Relaxed surfaces of GaAl2Zn (R3m)

Miller indices refer to the conventional cell with roughly a = 2.8 Å, c = 28.0 Å. A slab's termination, or an adsorbate's site, needn't be the most stable one. Unless it was free, the lattice is the bulk crystal's, which may come from another functional.

A (0001) slab (4 Al, 2 Ga and 2 Zn atoms), relaxed in r2SCAN+rVV10 with the first 4 atoms held:
8
Lattice="2.8217 0 0 -1.4109 2.4437 0 0 0 29.9595" pbc="T T F"
Al 1.411 0.815 11.619
Zn 0 0 13.843
Ga 0 1.629 16.117
Al 1.411 0.815 18.458
Ga 0 0 7.033
Al 0 1.629 9.351
Al 0 0 20.724
Zn 0 1.629 22.952

A (0001) slab (4 Al, 2 Ga and 2 Zn atoms), relaxed in r2SCAN+rVV10 with the first 4 atoms held:
8
Lattice="2.8217 0 0 -1.4109 2.4437 0 0 0 29.8927" pbc="T T F"
Zn 1.411 0.815 11.502
Ga 0 0 13.776
Al 0 1.629 16.117
Al 1.411 0.815 18.425
Al 0 0 7.028
Al 0 1.629 9.315
Zn 0 0 20.608
Ga 0 1.629 22.897

A (10-14) slab (14 Al, 7 Ga and 7 Zn atoms), relaxed in r2SCAN+rVV10 with the first 12 atoms held:
28
Lattice="2.8217 0 0 0 9.7098 0 0 0 27.7773" pbc="T T F"
Ga 0 0.008 11.599
Al 1.411 2.486 11.581
Al 0 4.934 11.574
Zn 1.411 7.302 11.595
Ga 1.411 0.828 13.901
Al 0 3.306 13.883
Al 1.411 5.754 13.876
Zn 0 8.122 13.897
Ga 0 1.648 16.203
Al 1.411 4.126 16.185
Al 0 6.574 16.178
Zn 1.411 8.942 16.199
Ga 0 8.073 6.85
Al 1.411 0.828 6.966
Al 0 3.303 7.004
Zn 1.411 5.695 7.085
Ga 1.411 8.856 9.249
Al 0 1.647 9.297
Al 1.411 4.104 9.32
Zn 0 6.495 9.346
Zn 0 0.067 18.398
Ga 1.411 2.517 18.494
Al 0 4.953 18.499
Al 1.411 7.397 18.456
Zn 1.411 0.892 20.696
Al 0 8.282 20.731
Al 1.411 5.818 20.811
Ga 0 3.307 20.901

A (10-17) slab (14 Al, 7 Ga and 7 Zn atoms), relaxed in r2SCAN+rVV10 with the first 10 atoms held:
28
Lattice="2.8217 0 0 -1.4109 10.7785 0 0 0 27.9445" pbc="T T F"
Al 1.411 6.107 11.603
Al 0 3.717 12.132
Ga 1.411 1.3 12.679
Zn 1.411 9.718 13.191
Al 0 7.399 13.676
Al 1.411 5.01 14.206
Ga 0 2.593 14.753
Zn 1.411 0.232 15.265
Al 1.411 8.692 15.75
Al 0 6.303 16.28
Zn 0.001 5.637 7.151
Al 1.413 3.375 7.572
Al 0.002 1.002 8.007
Ga 0.002 9.408 8.311
Zn 1.41 7.129 8.894
Al 0.001 4.746 9.637
Al 1.412 2.315 10.137
Ga 1.413 10.661 10.563
Zn -0.001 8.388 11.056
Ga 1.41 3.963 16.862
Zn -0.003 1.546 17.246
Al 0 10.011 17.771
Al 1.408 7.598 18.347
Ga -0.001 5.187 19.152
Zn 1.407 2.872 19.361
Al -0.003 0.654 19.82
Al -0.004 9.107 20.355
Ga 1.406 6.837 21.071
